Relaxed structures from a DFT study of Zn(acac) adsorbed on Ir(111)

They can include metastable forms and reference structures, such as a clean host or a free molecule. Learned potentials proposed many of the starting structures, and made any amorphous part.

A slab (C5H7Ir96O2Zn), relaxed in rev-vdW-DF2 with the first 64 atoms held:
111
Lattice="10.9144 0 0 -5.4572 9.4522 0 0 0 30" pbc="T T F"
Ir 1.364 0.788 6
Ir 4.093 0.788 6
Ir 6.822 0.788 6
Ir 9.55 0.788 6
Ir 0 3.151 6
Ir 2.729 3.151 6
Ir 5.457 3.151 6
Ir 8.186 3.151 6
Ir -1.364 5.514 6
Ir 1.364 5.514 6
Ir 4.093 5.514 6
Ir 6.822 5.514 6
Ir -2.729 7.877 6
Ir 0 7.877 6
Ir 2.729 7.877 6
Ir 5.457 7.877 6
Ir 0 0 8.228
Ir 2.729 0 8.228
Ir 5.457 0 8.228
Ir 8.186 0 8.228
Ir -1.364 2.363 8.228
Ir 1.364 2.363 8.228
Ir 4.093 2.363 8.228
Ir 6.822 2.363 8.228
Ir -2.729 4.726 8.228
Ir 0 4.726 8.228
Ir 2.729 4.726 8.228
Ir 5.457 4.726 8.228
Ir -4.093 7.089 8.228
Ir -1.364 7.089 8.228
Ir 1.364 7.089 8.228
Ir 4.093 7.089 8.228
Ir 0 1.575 10.456
Ir 2.729 1.575 10.456
Ir 5.457 1.575 10.456
Ir 8.186 1.575 10.456
Ir -1.364 3.938 10.456
Ir 1.364 3.938 10.456
Ir 4.093 3.938 10.456
Ir 6.822 3.938 10.456
Ir -2.729 6.301 10.456
Ir 0 6.301 10.456
Ir 2.729 6.301 10.456
Ir 5.457 6.301 10.456
Ir -4.093 8.665 10.456
Ir -1.364 8.665 10.456
Ir 1.364 8.665 10.456
Ir 4.093 8.665 10.456
Ir 1.364 0.788 12.684
Ir 4.093 0.788 12.684
Ir 6.822 0.788 12.684
Ir 9.55 0.788 12.684
Ir 0 3.151 12.684
Ir 2.729 3.151 12.684
Ir 5.457 3.151 12.684
Ir 8.186 3.151 12.684
Ir -1.364 5.514 12.684
Ir 1.364 5.514 12.684
Ir 4.093 5.514 12.684
Ir 6.822 5.514 12.684
Ir -2.729 7.877 12.684
Ir 0 7.877 12.684
Ir 2.729 7.877 12.684
Ir 5.457 7.877 12.684
Ir -1.356 2.362 14.905
Ir 1.367 2.36 14.898
Ir 4.095 2.357 14.896
Ir 6.827 2.36 14.895
Ir -2.721 4.722 14.886
Ir 0.003 4.734 14.907
Ir 2.73 4.726 14.899
Ir 5.464 4.727 14.896
Ir -4.086 7.101 14.927
Ir -1.36 7.087 14.91
Ir 1.359 7.082 14.907
Ir 4.097 7.088 14.898
Ir -5.439 9.442 14.928
Ir -2.735 9.44 14.927
Ir 0.007 9.447 14.886
Ir 2.734 9.446 14.905
Ir 0.007 1.583 17.083
Ir 2.743 1.596 17.071
Ir 5.473 1.575 17.076
Ir 8.195 1.571 17.085
Ir -1.355 3.915 17.081
Ir 1.377 3.937 17.085
Ir 4.104 3.932 17.085
Ir 6.83 3.926 17.076
Ir -2.739 6.255 17.061
Ir 2.736 6.292 17.085
Ir 5.447 6.279 17.072
Ir -1.329 8.697 17.061
Ir 1.389 8.668 17.081
Ir 4.09 8.655 17.083
Ir 0.023 6.288 17.162
Ir -4.079 8.657 17.256
Zn -1.392 7.105 19.166
C -4.034 8.636 19.525
H -4.967 9.177 19.721
H 1.551 1.835 19.968
C -4.107 7.247 20.019
H 4.644 7.208 19.968
C -2.864 9.39 20.017
O -3.103 6.502 20.157
O -1.718 8.889 20.155
H 3.297 1.927 20.407
H 5.433 5.648 20.413
C 2.374 1.342 20.502
C 5.481 6.74 20.505
H 2.104 1.288 21.573
H 5.393 7.005 21.574

A slab (C5H7Ir96O2Zn), relaxed in rev-vdW-DF2 with the first 64 atoms held:
111
Lattice="10.9144 0 0 -5.4572 9.4522 0 0 0 30" pbc="T T F"
Ir 1.364 0.788 6
Ir 4.093 0.788 6
Ir 6.822 0.788 6
Ir 9.55 0.788 6
Ir 0 3.151 6
Ir 2.729 3.151 6
Ir 5.457 3.151 6
Ir 8.186 3.151 6
Ir -1.364 5.514 6
Ir 1.364 5.514 6
Ir 4.093 5.514 6
Ir 6.822 5.514 6
Ir -2.729 7.877 6
Ir 0 7.877 6
Ir 2.729 7.877 6
Ir 5.457 7.877 6
Ir 0 0 8.228
Ir 2.729 0 8.228
Ir 5.457 0 8.228
Ir 8.186 0 8.228
Ir -1.364 2.363 8.228
Ir 1.364 2.363 8.228
Ir 4.093 2.363 8.228
Ir 6.822 2.363 8.228
Ir -2.729 4.726 8.228
Ir 0 4.726 8.228
Ir 2.729 4.726 8.228
Ir 5.457 4.726 8.228
Ir -4.093 7.089 8.228
Ir -1.364 7.089 8.228
Ir 1.364 7.089 8.228
Ir 4.093 7.089 8.228
Ir 0 1.575 10.456
Ir 2.729 1.575 10.456
Ir 5.457 1.575 10.456
Ir 8.186 1.575 10.456
Ir -1.364 3.938 10.456
Ir 1.364 3.938 10.456
Ir 4.093 3.938 10.456
Ir 6.822 3.938 10.456
Ir -2.729 6.301 10.456
Ir 0 6.301 10.456
Ir 2.729 6.301 10.456
Ir 5.457 6.301 10.456
Ir -4.093 8.665 10.456
Ir -1.364 8.665 10.456
Ir 1.364 8.665 10.456
Ir 4.093 8.665 10.456
Ir 1.364 0.788 12.684
Ir 4.093 0.788 12.684
Ir 6.822 0.788 12.684
Ir 9.55 0.788 12.684
Ir 0 3.151 12.684
Ir 2.729 3.151 12.684
Ir 5.457 3.151 12.684
Ir 8.186 3.151 12.684
Ir -1.364 5.514 12.684
Ir 1.364 5.514 12.684
Ir 4.093 5.514 12.684
Ir 6.822 5.514 12.684
Ir -2.729 7.877 12.684
Ir 0 7.877 12.684
Ir 2.729 7.877 12.684
Ir 5.457 7.877 12.684
Ir 0.007 0.005 14.901
Ir 8.187 0.004 14.899
Ir -1.359 2.371 14.906
Ir 1.368 2.36 14.902
Ir 4.098 2.353 14.896
Ir 6.826 2.358 14.9
Ir -2.716 4.721 14.907
Ir -0.002 4.72 14.907
Ir 2.731 4.721 14.902
Ir 5.465 4.721 14.902
Ir -4.086 7.09 14.89
Ir -1.358 7.098 14.926
Ir 1.365 7.09 14.888
Ir 4.097 7.089 14.894
Ir -2.711 9.442 14.925
Ir -0.011 9.44 14.928
Ir 0.012 1.569 17.086
Ir 2.741 1.58 17.083
Ir 5.467 1.58 17.079
Ir 8.197 1.57 17.082
Ir 1.391 3.922 17.087
Ir 4.107 3.93 17.081
Ir 6.821 3.923 17.092
Ir -2.771 6.297 17.056
Ir 0.064 6.29 17.059
Ir 2.751 6.296 17.078
Ir 5.457 6.295 17.075
Ir -4.104 8.66 17.072
Ir 1.401 8.658 17.072
Ir 4.104 8.659 17.08
Ir -1.352 3.917 17.151
Ir -1.349 8.648 17.267
Zn -1.363 5.573 19.157
C -1.343 8.614 19.53
H 4.122 0.241 19.723
H 1.768 0.402 19.975
H 6.485 0.365 19.96
C -2.587 7.989 20.018
C -0.106 7.973 20.017
O -2.733 6.746 20.16
O 0.025 6.728 20.156
H 1.973 8.344 20.395
H -4.663 8.392 20.382
C -3.69 8.887 20.497
C 1.008 8.857 20.495
H -3.523 9.077 21.573
H 0.834 9.065 21.566

A slab (C5H7Ir96O2Zn), relaxed in rev-vdW-DF2 with the first 64 atoms held:
111
Lattice="10.9144 0 0 -5.4572 9.4522 0 0 0 30" pbc="T T F"
Ir 1.364 0.788 6
Ir 4.093 0.788 6
Ir 6.822 0.788 6
Ir 9.55 0.788 6
Ir 0 3.151 6
Ir 2.729 3.151 6
Ir 5.457 3.151 6
Ir 8.186 3.151 6
Ir -1.364 5.514 6
Ir 1.364 5.514 6
Ir 4.093 5.514 6
Ir 6.822 5.514 6
Ir -2.729 7.877 6
Ir 0 7.877 6
Ir 2.729 7.877 6
Ir 5.457 7.877 6
Ir 0 0 8.228
Ir 2.729 0 8.228
Ir 5.457 0 8.228
Ir 8.186 0 8.228
Ir -1.364 2.363 8.228
Ir 1.364 2.363 8.228
Ir 4.093 2.363 8.228
Ir 6.822 2.363 8.228
Ir -2.729 4.726 8.228
Ir 0 4.726 8.228
Ir 2.729 4.726 8.228
Ir 5.457 4.726 8.228
Ir -4.093 7.089 8.228
Ir -1.364 7.089 8.228
Ir 1.364 7.089 8.228
Ir 4.093 7.089 8.228
Ir 0 1.575 10.456
Ir 2.729 1.575 10.456
Ir 5.457 1.575 10.456
Ir 8.186 1.575 10.456
Ir -1.364 3.938 10.456
Ir 1.364 3.938 10.456
Ir 4.093 3.938 10.456
Ir 6.822 3.938 10.456
Ir -2.729 6.301 10.456
Ir 0 6.301 10.456
Ir 2.729 6.301 10.456
Ir 5.457 6.301 10.456
Ir -4.093 8.665 10.456
Ir -1.364 8.665 10.456
Ir 1.364 8.665 10.456
Ir 4.093 8.665 10.456
Ir 1.364 0.788 12.684
Ir 4.093 0.788 12.684
Ir 6.822 0.788 12.684
Ir 9.55 0.788 12.684
Ir 0 3.151 12.684
Ir 2.729 3.151 12.684
Ir 5.457 3.151 12.684
Ir 8.186 3.151 12.684
Ir -1.364 5.514 12.684
Ir 1.364 5.514 12.684
Ir 4.093 5.514 12.684
Ir 6.822 5.514 12.684
Ir -2.729 7.877 12.684
Ir 0 7.877 12.684
Ir 2.729 7.877 12.684
Ir 5.457 7.877 12.684
Ir 10.908 0.003 14.916
Ir 1.358 2.344 14.931
Ir 4.095 2.349 14.88
Ir 6.824 2.345 14.904
Ir -1.351 2.351 14.912
Ir -2.723 4.723 14.898
Ir 0.007 4.724 14.898
Ir 2.732 4.724 14.899
Ir 5.457 4.725 14.893
Ir -4.086 7.096 14.897
Ir -1.358 7.1 14.912
Ir 1.373 7.091 14.898
Ir 4.102 7.104 14.908
Ir -2.737 9.438 14.942
Ir -0.002 9.444 14.904
Ir 2.742 9.446 14.902
Ir 2.754 1.622 17.074
Ir 5.472 1.576 17.079
Ir 8.168 1.573 17.067
Ir -1.358 3.947 17.078
Ir 4.104 3.926 17.075
Ir 6.829 3.924 17.079
Ir 1.385 3.961 17.081
Ir 5.468 6.248 17.059
Ir -2.706 6.258 17.072
Ir 0.017 6.299 17.086
Ir 2.737 6.298 17.084
Ir -4.104 8.596 17.079
Ir 1.389 8.65 17.088
Ir -0.008 1.615 17.181
Ir -1.321 8.646 17.167
Ir 4.115 8.654 17.222
O -4.594 8.399 19.099
Zn 2.777 0.043 19.154
C 5.049 8.975 19.186
C -0.344 1.035 19.265
H 9.582 1.452 19.505
C 0.673 1.729 20.059
H -0.563 3.51 20.136
H 4.178 7.221 20.105
O 1.831 1.299 20.346
C 4.234 8.305 20.278
H 3.215 8.713 20.314
C 0.3 3.063 20.645
H 1.157 3.748 20.6
H 4.726 8.481 21.253
H 0.049 2.909 21.709

A slab (C5H7Ir96O2Zn), relaxed in rev-vdW-DF2 with the first 64 atoms held:
111
Lattice="10.9144 0 0 -5.4572 9.4522 0 0 0 30" pbc="T T F"
Ir 1.364 0.788 6
Ir 4.093 0.788 6
Ir 6.822 0.788 6
Ir 9.55 0.788 6
Ir 0 3.151 6
Ir 2.729 3.151 6
Ir 5.457 3.151 6
Ir 8.186 3.151 6
Ir -1.364 5.514 6
Ir 1.364 5.514 6
Ir 4.093 5.514 6
Ir 6.822 5.514 6
Ir -2.729 7.877 6
Ir 0 7.877 6
Ir 2.729 7.877 6
Ir 5.457 7.877 6
Ir 0 0 8.228
Ir 2.729 0 8.228
Ir 5.457 0 8.228
Ir 8.186 0 8.228
Ir -1.364 2.363 8.228
Ir 1.364 2.363 8.228
Ir 4.093 2.363 8.228
Ir 6.822 2.363 8.228
Ir -2.729 4.726 8.228
Ir 0 4.726 8.228
Ir 2.729 4.726 8.228
Ir 5.457 4.726 8.228
Ir -4.093 7.089 8.228
Ir -1.364 7.089 8.228
Ir 1.364 7.089 8.228
Ir 4.093 7.089 8.228
Ir 0 1.575 10.456
Ir 2.729 1.575 10.456
Ir 5.457 1.575 10.456
Ir 8.186 1.575 10.456
Ir -1.364 3.938 10.456
Ir 1.364 3.938 10.456
Ir 4.093 3.938 10.456
Ir 6.822 3.938 10.456
Ir -2.729 6.301 10.456
Ir 0 6.301 10.456
Ir 2.729 6.301 10.456
Ir 5.457 6.301 10.456
Ir -4.093 8.665 10.456
Ir -1.364 8.665 10.456
Ir 1.364 8.665 10.456
Ir 4.093 8.665 10.456
Ir 1.364 0.788 12.684
Ir 4.093 0.788 12.684
Ir 6.822 0.788 12.684
Ir 9.55 0.788 12.684
Ir 0 3.151 12.684
Ir 2.729 3.151 12.684
Ir 5.457 3.151 12.684
Ir 8.186 3.151 12.684
Ir -1.364 5.514 12.684
Ir 1.364 5.514 12.684
Ir 4.093 5.514 12.684
Ir 6.822 5.514 12.684
Ir -2.729 7.877 12.684
Ir 0 7.877 12.684
Ir 2.729 7.877 12.684
Ir 5.457 7.877 12.684
Ir 0.004 0.002 14.899
Ir 4.1 2.345 14.94
Ir -1.36 2.367 14.891
Ir 1.379 2.361 14.935
Ir 6.815 2.352 14.914
Ir -2.716 4.724 14.9
Ir 0.012 4.725 14.91
Ir 2.727 4.712 14.911
Ir 5.462 4.714 14.883
Ir -4.082 7.085 14.893
Ir -1.354 7.097 14.907
Ir 1.365 7.085 14.899
Ir 4.093 7.081 14.899
Ir -2.715 9.443 14.895
Ir -0.006 9.449 14.924
Ir 2.724 9.45 14.896
Ir 2.704 1.514 17.079
Ir -0.026 1.565 17.077
Ir 8.209 1.57 17.075
Ir -1.356 3.934 17.081
Ir 4.137 3.981 17.075
Ir 6.847 3.953 17.075
Ir -2.721 6.301 17.082
Ir 0.009 6.306 17.087
Ir 2.742 6.304 17.086
Ir 5.473 6.288 17.073
Ir -4.112 8.625 17.059
Ir 1.405 8.635 17.075
Ir 4.101 8.657 17.081
Ir 5.505 1.581 17.182
Ir 1.355 3.954 17.161
Ir -1.35 8.668 17.214
O 2.785 0.997 19.102
C 3.924 0.186 19.186
Zn 2.767 3.19 19.156
C 5.196 1.004 19.267
H 6.055 0.358 19.5
H 7.448 2.054 20.134
C 5.287 2.235 20.055
H -2.607 7.995 20.097
O 4.33 3.018 20.347
H -0.833 7.917 20.304
C -1.701 8.59 20.272
H 6.793 3.68 20.537
C 6.63 2.597 20.625
H -1.797 9.1 21.25
H 6.625 2.344 21.699

A slab (C5H7Ir96O2Zn), relaxed in rev-vdW-DF2 with the first 64 atoms held:
111
Lattice="10.9144 0 0 -5.4572 9.4522 0 0 0 30" pbc="T T F"
Ir 1.364 0.788 6
Ir 4.093 0.788 6
Ir 6.822 0.788 6
Ir 9.55 0.788 6
Ir 0 3.151 6
Ir 2.729 3.151 6
Ir 5.457 3.151 6
Ir 8.186 3.151 6
Ir -1.364 5.514 6
Ir 1.364 5.514 6
Ir 4.093 5.514 6
Ir 6.822 5.514 6
Ir -2.729 7.877 6
Ir 0 7.877 6
Ir 2.729 7.877 6
Ir 5.457 7.877 6
Ir 0 0 8.228
Ir 2.729 0 8.228
Ir 5.457 0 8.228
Ir 8.186 0 8.228
Ir -1.364 2.363 8.228
Ir 1.364 2.363 8.228
Ir 4.093 2.363 8.228
Ir 6.822 2.363 8.228
Ir -2.729 4.726 8.228
Ir 0 4.726 8.228
Ir 2.729 4.726 8.228
Ir 5.457 4.726 8.228
Ir -4.093 7.089 8.228
Ir -1.364 7.089 8.228
Ir 1.364 7.089 8.228
Ir 4.093 7.089 8.228
Ir 0 1.575 10.456
Ir 2.729 1.575 10.456
Ir 5.457 1.575 10.456
Ir 8.186 1.575 10.456
Ir -1.364 3.938 10.456
Ir 1.364 3.938 10.456
Ir 4.093 3.938 10.456
Ir 6.822 3.938 10.456
Ir -2.729 6.301 10.456
Ir 0 6.301 10.456
Ir 2.729 6.301 10.456
Ir 5.457 6.301 10.456
Ir -4.093 8.665 10.456
Ir -1.364 8.665 10.456
Ir 1.364 8.665 10.456
Ir 4.093 8.665 10.456
Ir 1.364 0.788 12.684
Ir 4.093 0.788 12.684
Ir 6.822 0.788 12.684
Ir 9.55 0.788 12.684
Ir 0 3.151 12.684
Ir 2.729 3.151 12.684
Ir 5.457 3.151 12.684
Ir 8.186 3.151 12.684
Ir -1.364 5.514 12.684
Ir 1.364 5.514 12.684
Ir 4.093 5.514 12.684
Ir 6.822 5.514 12.684
Ir -2.729 7.877 12.684
Ir 0 7.877 12.684
Ir 2.729 7.877 12.684
Ir 5.457 7.877 12.684
Ir 0.006 -0.001 14.891
Ir 5.46 0 14.882
Ir 8.189 0 14.892
Ir -1.358 2.363 14.906
Ir 1.374 2.352 14.903
Ir 4.094 2.352 14.909
Ir 6.824 2.378 14.929
Ir -2.726 4.731 14.933
Ir 0.003 4.724 14.892
Ir 2.732 4.721 14.894
Ir 5.474 4.721 14.919
Ir -4.071 7.082 14.928
Ir -1.377 7.079 14.922
Ir 1.364 7.086 14.894
Ir 4.102 7.086 14.894
Ir -2.728 9.444 14.917
Ir -0.007 1.575 17.081
Ir 2.74 1.604 17.131
Ir 5.474 1.557 17.077
Ir 8.205 1.55 17.078
Ir -1.317 3.917 17.075
Ir 1.378 3.935 17.082
Ir 4.082 3.936 17.079
Ir 6.821 3.928 17.137
Ir 0.034 6.287 17.075
Ir 2.734 6.295 17.079
Ir 5.424 6.311 17.069
Ir -1.298 8.642 17.067
Ir -4.133 8.652 17.09
Ir 1.382 8.661 17.075
Ir 4.093 8.658 17.078
Ir -2.702 6.287 17.229
Zn 2.721 0.038 19.089
O 6.941 3.939 19.236
C -3.062 6.158 19.408
H 6.889 6.716 19.43
C 7.525 4.807 19.925
H -0.606 5.256 20.097
C -2.018 6.915 20.096
H 0.107 6.895 20.084
O -2.153 8.143 20.402
C -0.715 6.278 20.481
C 7.752 4.449 21.366
H -2.148 4.03 21.475
H -0.622 6.287 21.58
H 7.037 3.674 21.666
H 7.675 5.325 22.023
